Trigonal Cs3K2AuBi2 from first principles

This crystal was built from Cs3K2AuAs2 (R-3m; itself a constructed crystal) by replacing As by Bi.

The geometry is from HSE06 (VASP, 450 eV cutoff) under symmetry constraints. Single-point runs followed with SCAN (VASP). Values from r2SCAN (VASP) and the machine-learned potential PET-OMat-S follow a separate relaxation.

Computing times, on virtual CPUs of a shared AMD EPYC server
Method | k-points | One run
HSE06 (VASP) | 3×3×3 | 5.2 min on 12 CPUs
r2SCAN (VASP) | 5×5×5 | 3.2 min on 2 CPUs
SCAN (VASP) | 5×5×5 | 5.4 min on 1 CPU
mTASK (VASP) | 5×5×5 | 28 min on 1 CPU
DD-PBE0 (VASP) | 3×3×3 | 1.8 min on 16 CPUs
PET-OMat-S | n/a | under 1 s on 1 CPU
One run is the wall time to compute the 8-atom cell from scratch, at fixed geometry with those k-points, plus any analysis of its bands, orbitals and charges, which differs between methods. One run of DD-PBE0 (VASP) leaves out the run for its permittivity. Semilocal runs correct the energies, forces and stresses of HSE06 (VASP) for a coarse k-mesh, and a single run's time leaves them out.

Spin-orbit coupling is left out of the properties listed below, though the crystal holds Bi. The HSE06 k-mesh is coarse, which can put its gap about 0.05 eV off.

Property | Method and value
Band gap (eV) | HSE06 gives 0.92, r2SCAN gives 0.90, SCAN gives 0.68
Formation energy (eV/atom) | HSE06 gives −0.480, r2SCAN gives −0.567, PET-OMat-S gives −0.429
Volume per atom (Å³) | HSE06 gives 44.09, r2SCAN gives 43.35, PET-OMat-S gives 45.13
Bulk modulus (GPa) | PET-OMat-S gives 12
Harmonic-mean electron mass (m_e) | r2SCAN gives 0.176
Harmonic-mean hole mass (m_e) | r2SCAN gives 0.88

In HSE06 the gap is indirect. mTASK in the program VASP disagrees on the band gap, giving 2.43 eV. Local-orbital vdW-DF2 in the program SIESTA disagrees on the band gap, giving 0.37 eV.

At 0 K, PET-OMat-S finds no imaginary vibration in a supercell of 32 atoms.

data_Cs3K2AuBi2
_symmetry_space_group_name_H-M 'R-3m'
_symmetry_Int_Tables_number 166
_cell_length_a 6.366
_cell_length_b 6.366
_cell_length_c 30.154
_cell_angle_alpha 90
_cell_angle_beta 90
_cell_angle_gamma 120
loop_
_atom_site_label
_atom_site_fract_x
_atom_site_fract_y
_atom_site_fract_z
K1 0 0 0.2841
Bi1 0 0 0.4084
Cs1 0 0 0
Cs2 0 0 0.1367
Au1 0 0 0.5